Relaxed structures: R-3m CaCN2(01-12) on Imma Ca3GeO(121)

3 cells of CaCN2(01-12) on 1 of Ca3GeO(121), with [20-2-1] along [1-11]; the film is strained by +4.6% and +1.1% in the plane and −0.3% along its normal. The learned potential PET-MAD placed the film on the substrate, for up to three pairs of terminations. DFT then relaxed up to 6 Å on each side of the interface, with the rest of the substrate held and the rest of the film rigid, and the same atoms of each slab alone.

The interface (21 C, 63 Ca, 14 Ge, 42 N and 14 O atoms), relaxed in r2SCAN+rVV10:
154
Lattice="6.6461 0 0 -0.0313 9.4113 0 0 0 56" pbc="T T F"
Ca 2.297 4.643 6.809
Ca 4.377 9.365 6.808
Ca 0.107 2.274 8.034
O 0.316 4.644 8.001
Ca 6.579 6.981 7.955
O 6.353 9.334 7.995
Ge 3.337 2.275 8.161
Ge 3.364 6.976 8.183
Ca 4.92 4.598 9.434
Ca 1.767 9.238 9.432
Ca 1.558 4.779 9.918
Ca 5.13 9.374 9.924
Ca 3.22 2.295 11.243
Ge 0.037 2.292 11.34
Ge 0.017 7.008 11.345
O 3.377 4.636 11.365
Ca 3.469 7.001 11.434
O 3.302 9.364 11.366
Ca 1.525 9.361 12.848
Ca 5.152 4.454 12.851
Ca 4.88 0.153 13.136
Ca 1.83 4.657 13.139
Ca 6.513 7.014 14.51
Ge 3.346 2.315 14.66
O 0.019 4.662 14.655
Ge 3.339 7.008 14.651
O 0.004 9.367 14.655
Ca 0.172 2.309 14.801
Ca 4.855 4.667 16.172
Ca 1.804 9.17 16.174
Ca 1.533 4.869 16.459
Ca 5.129 9.373 16.462
Ca 3.197 2.319 17.833
Ge 0.023 2.313 17.974
O 3.334 4.673 17.978
Ge -0.002 7.032 17.983
O 3.318 9.378 17.978
Ca 3.471 7.026 18.124
Ca 5.134 4.476 19.497
Ca 1.507 9.383 19.495
Ca 4.863 0.175 19.782
Ca 1.813 4.679 19.785
Ca 6.495 7.036 21.156
Ge 3.328 2.337 21.306
O 0.002 4.684 21.301
Ge 3.321 7.03 21.297
O -0.014 9.389 21.301
Ca 0.154 2.331 21.447
Ca 4.837 4.689 22.818
Ca 1.787 9.192 22.82
Ca 1.515 4.891 23.105
Ca 5.111 9.395 23.108
Ge 0.012 2.321 24.632
Ca 3.228 2.338 24.584
O 3.315 4.729 24.614
Ge -0.007 7.058 24.624
O 3.331 9.356 24.63
Ca 3.444 7.045 24.688
Ca 5.199 4.689 26.017
Ca 1.494 9.278 26.077
Ca 1.791 4.818 26.569
Ca 4.888 9.395 26.569
Ge 3.304 2.326 27.702
Ca 0.132 2.336 27.786
O 6.476 4.664 27.922
O 0.279 0.006 28.034
Ge 3.376 7.018 28
Ca 6.596 7.066 28.328
Ca 4.525 4.481 29.041
Ca 2.315 0.077 29.148
N 6.29 7.346 30.906
Ca 6.039 0.365 31.362
N 1.705 1.022 31.394
Ca 1.759 3.507 31.413
N 4.088 4.329 31.415
C 0.547 6.656 31.382
Ca 3.826 6.762 31.369
C 5.045 3.589 31.611
C 2.713 0.401 31.692
N 6.014 2.843 31.761
N 1.458 5.961 31.834
N 3.713 9.156 31.856
N 6.263 0.238 33.816
N 1.858 3.405 33.863
N 4.067 6.579 33.85
Ca 6.147 2.723 34.245
Ca 1.683 5.87 34.243
C 2.804 2.743 34.284
C 4.995 5.893 34.273
C 0.537 9.007 34.258
Ca 3.895 9 34.289
N 3.754 2.078 34.701
N 5.927 5.207 34.7
N 1.491 8.366 34.703
N 6.343 2.524 36.641
N 1.902 5.662 36.641
N 4.107 8.799 36.641
C 0.661 1.956 37.148
Ca 3.982 1.952 37.146
C 2.866 5.093 37.148
Ca 6.187 5.089 37.146
Ca 1.746 8.226 37.146
C 5.071 8.23 37.148
N 1.624 1.387 37.654
N 3.829 4.524 37.654
N 6.034 7.661 37.654
N 4.209 1.685 39.551
N 6.414 4.822 39.551
N 1.973 7.959 39.551
Ca 1.848 1.112 40.056
C 5.173 1.117 40.058
Ca 4.053 4.249 40.056
C 0.732 4.254 40.058
C 2.937 7.391 40.058
Ca 6.258 7.386 40.056
N 6.136 0.547 40.565
N 1.695 3.684 40.565
N 3.9 6.821 40.565
N 2.074 0.845 42.461
N 4.279 3.982 42.461
N 6.484 7.12 42.461
C 3.038 0.277 42.968
Ca 6.359 0.272 42.967
Ca 1.918 3.409 42.967
C 5.243 3.414 42.968
Ca 4.123 6.547 42.967
C 0.802 6.551 42.968
N 6.206 2.845 43.475
N 1.765 5.982 43.475
N 3.97 9.119 43.475
N 6.628 0.137 45.419
N 2.187 3.274 45.419
N 4.392 6.411 45.419
C 3.136 2.613 45.834
C 5.341 5.75 45.834
C 0.9 8.887 45.834
Ca 6.457 2.615 45.897
Ca 2.016 5.752 45.897
Ca 4.221 8.89 45.897
N 4.083 1.952 46.251
N 6.288 5.09 46.251
N 1.847 8.227 46.251
N 6.568 2.537 48.404
N 2.127 5.674 48.404
N 4.332 8.811 48.404
Ca 4.176 1.884 48.648
Ca 6.381 5.021 48.648
Ca 1.939 8.159 48.648
C 0.907 1.846 48.715
C 3.111 4.983 48.715
C 5.316 8.12 48.715
N 1.877 1.162 48.994
N 4.082 4.3 48.994
N 6.287 7.437 48.994

The strained slab of R-3m CaCN2(01-12) alone (21 C, 21 Ca and 42 N atoms), relaxed in r2SCAN+rVV10:
84
Lattice="6.6461 0 0 -0.0313 9.4113 0 0 0 32" pbc="T T F"
N 1.856 1.055 7.14
N 4.061 4.192 7.14
N 6.266 7.329 7.14
C 2.829 0.364 7.4
C 5.034 3.502 7.4
C 0.593 6.639 7.4
Ca 6.207 0.325 7.451
Ca 1.766 3.462 7.451
Ca 3.971 6.6 7.451
N 6.02 2.802 7.682
N 1.579 5.939 7.682
N 3.784 9.076 7.682
N 6.27 0.279 9.84
N 1.829 3.416 9.84
N 4.034 6.553 9.84
C 2.779 2.748 10.244
Ca 6.101 2.748 10.178
Ca 1.66 5.885 10.178
C 4.984 5.885 10.244
C 0.542 9.023 10.244
Ca 3.864 9.022 10.178
N 3.731 2.079 10.643
N 5.936 5.216 10.643
N 1.495 8.354 10.643
N 6.346 2.522 12.582
N 1.905 5.66 12.582
N 4.11 8.797 12.582
Ca 3.985 1.95 13.088
C 0.664 1.954 13.089
C 2.869 5.091 13.089
Ca 6.19 5.087 13.088
Ca 1.749 8.224 13.088
C 5.074 8.229 13.089
N 1.627 1.385 13.596
N 3.832 4.522 13.596
N 6.037 7.659 13.596
N 4.212 1.683 15.492
N 6.416 4.82 15.492
N 1.975 7.957 15.492
Ca 1.85 1.11 15.998
C 5.175 1.115 15.999
Ca 4.055 4.247 15.998
C 0.734 4.252 15.999
C 2.939 7.389 15.999
Ca 6.26 7.384 15.998
N 6.139 0.545 16.506
N 1.697 3.682 16.506
N 3.902 6.819 16.506
N 2.077 0.843 18.402
N 4.282 3.981 18.402
N 6.487 7.118 18.402
C 3.041 0.275 18.909
Ca 6.362 0.271 18.908
Ca 1.921 3.408 18.908
C 5.246 3.412 18.909
C 0.805 6.549 18.909
Ca 4.126 6.545 18.908
N 6.209 2.843 19.416
N 1.768 5.98 19.416
N 3.973 9.117 19.416
N 6.631 0.135 21.361
N 2.19 3.272 21.361
N 4.395 6.409 21.361
C 3.139 2.611 21.776
Ca 6.459 2.613 21.839
C 5.344 5.748 21.776
Ca 2.018 5.75 21.839
C 0.902 8.885 21.776
Ca 4.223 8.888 21.839
N 4.086 1.95 22.192
N 6.291 5.088 22.192
N 1.849 8.225 22.192
N 6.571 2.535 24.346
N 2.13 5.672 24.346
N 4.335 8.809 24.346
Ca 4.178 1.883 24.589
Ca 6.383 5.02 24.589
Ca 1.942 8.157 24.589
C 0.909 1.844 24.657
C 3.114 4.981 24.657
C 5.319 8.118 24.657
N 1.879 1.161 24.936
N 4.084 4.298 24.936
N 6.289 7.435 24.936

The interface (21 C, 63 Ca, 14 Ge, 42 N and 14 O atoms), relaxed in r2SCAN+rVV10:
154
Lattice="6.6461 0 0 -0.0313 9.4113 0 0 0 56" pbc="T T F"
Ca 4.326 4.63 6.723
Ca 2.362 9.367 6.729
Ca 6.579 7.018 7.833
Ca 0.116 2.31 7.944
O 6.334 4.663 7.894
O 0.344 9.347 7.899
Ge 3.347 2.308 8.151
Ge 3.367 7.012 8.16
Ca 1.698 4.777 9.534
Ca 4.995 9.402 9.541
Ca 1.639 9.182 9.748
Ca 5.053 4.633 9.753
Ca 3.207 2.303 11.225
Ge 0.026 2.267 11.298
O 3.351 4.644 11.345
Ge 0.028 6.973 11.305
O 3.327 9.364 11.347
Ca 3.479 7.009 11.434
Ca 5.152 4.454 12.829
Ca 1.525 9.361 12.827
Ca 4.88 0.153 13.114
Ca 1.83 4.657 13.117
Ca 6.513 7.014 14.488
Ge 3.346 2.315 14.638
O 0.019 4.662 14.633
Ge 3.339 7.008 14.629
O 0.004 9.367 14.633
Ca 0.172 2.309 14.779
Ca 4.855 4.667 16.15
Ca 1.804 9.17 16.152
Ca 1.533 4.869 16.438
Ca 5.129 9.373 16.44
Ca 3.197 2.319 17.811
Ge 0.023 2.313 17.952
O 3.334 4.673 17.956
Ge -0.002 7.032 17.961
O 3.318 9.378 17.956
Ca 3.471 7.026 18.102
Ca 5.134 4.476 19.476
Ca 1.507 9.383 19.473
Ca 4.863 0.175 19.761
Ca 1.813 4.679 19.763
Ca 6.495 7.036 21.134
Ge 3.328 2.337 21.284
O 0.002 4.684 21.279
Ge 3.321 7.03 21.275
O -0.014 9.389 21.279
Ca 0.154 2.331 21.425
Ca 4.837 4.689 22.796
Ca 1.787 9.192 22.799
Ca 1.515 4.891 23.084
Ca 5.111 9.395 23.086
Ca 3.203 2.339 24.415
O 3.339 0.017 24.608
Ge 6.626 2.362 24.603
O 3.285 4.671 24.594
Ge -0.009 7.089 24.636
Ca 3.42 7.043 24.741
Ca 1.522 4.564 26.149
Ca 5.034 0.257 26.217
Ca 1.669 0.067 26.428
Ca 4.91 4.501 26.472
Ge 3.312 7.071 27.723
Ca 6.498 7.066 27.758
Ge 3.247 2.38 28.023
O 0.166 4.717 27.963
O 6.314 9.406 28.079
Ca 0.034 2.32 28.448
Ca 2.117 4.939 29.103
Ca 4.269 9.292 29.206
N 0.344 2.049 30.998
Ca 2.8 2.637 31.44
Ca 0.577 9.025 31.438
C 6.082 2.738 31.466
N 2.545 5.072 31.478
Ca 4.876 5.89 31.484
N 4.912 8.371 31.461
C 1.587 5.809 31.685
N 0.618 6.551 31.845
C 3.906 8.994 31.761
N 2.907 0.24 31.925
N 5.168 3.434 31.908
N 2.557 2.821 33.922
N 4.766 5.994 33.935
N 0.357 9.159 33.891
C 6.083 0.39 34.333
C 1.628 3.505 34.346
Ca 4.939 3.529 34.319
Ca 0.477 6.674 34.322
Ca 2.726 0.398 34.361
C 3.82 6.655 34.357
N 5.13 1.033 34.777
N 0.696 4.19 34.775
N 2.871 7.32 34.776
N 2.515 0.599 36.715
N 4.72 3.736 36.715
N 0.279 6.874 36.715
C 1.552 1.167 37.222
Ca 4.877 1.172 37.221
Ca 0.435 4.309 37.221
C 3.757 4.305 37.222
Ca 2.64 7.447 37.221
C 5.962 7.442 37.222
N 0.589 1.737 37.729
N 2.793 4.874 37.729
N 4.998 8.011 37.729
N 4.65 1.439 39.625
N 0.209 4.576 39.625
N 2.414 7.713 39.625
Ca 0.365 2.012 40.131
C 3.686 2.007 40.132
Ca 2.57 5.149 40.131
C 5.891 5.144 40.132
C 1.45 8.281 40.132
Ca 4.775 8.286 40.131
N 2.723 2.577 40.639
N 4.928 5.714 40.639
N 0.487 8.851 40.639
N 0.138 2.279 42.535
N 2.343 5.416 42.535
N 4.548 8.553 42.535
C 5.821 2.847 43.042
Ca 2.499 2.851 43.041
C 1.379 5.984 43.042
Ca 4.704 5.989 43.041
Ca 0.263 9.126 43.041
C 3.584 9.121 43.042
N 2.652 0.279 43.549
N 4.857 3.416 43.549
N 0.416 6.553 43.549
N 2.231 2.987 45.494
N 4.436 6.124 45.494
N -0.006 9.261 45.494
C 5.723 0.511 45.909
C 1.282 3.648 45.909
C 3.487 6.785 45.909
Ca 2.402 0.508 45.972
Ca 4.607 3.646 45.972
Ca 0.166 6.783 45.972
N 4.776 1.171 46.325
N 0.335 4.309 46.325
N 2.54 7.446 46.325
N 2.291 0.587 48.478
N 4.496 3.724 48.478
N 0.055 6.861 48.478
Ca 4.683 1.239 48.722
Ca 0.242 4.377 48.722
Ca 2.447 7.514 48.722
C 1.306 1.278 48.79
C 3.511 4.415 48.79
C 5.716 7.552 48.79
N 0.336 1.961 49.069
N 2.541 5.099 49.069
N 4.746 8.236 49.069
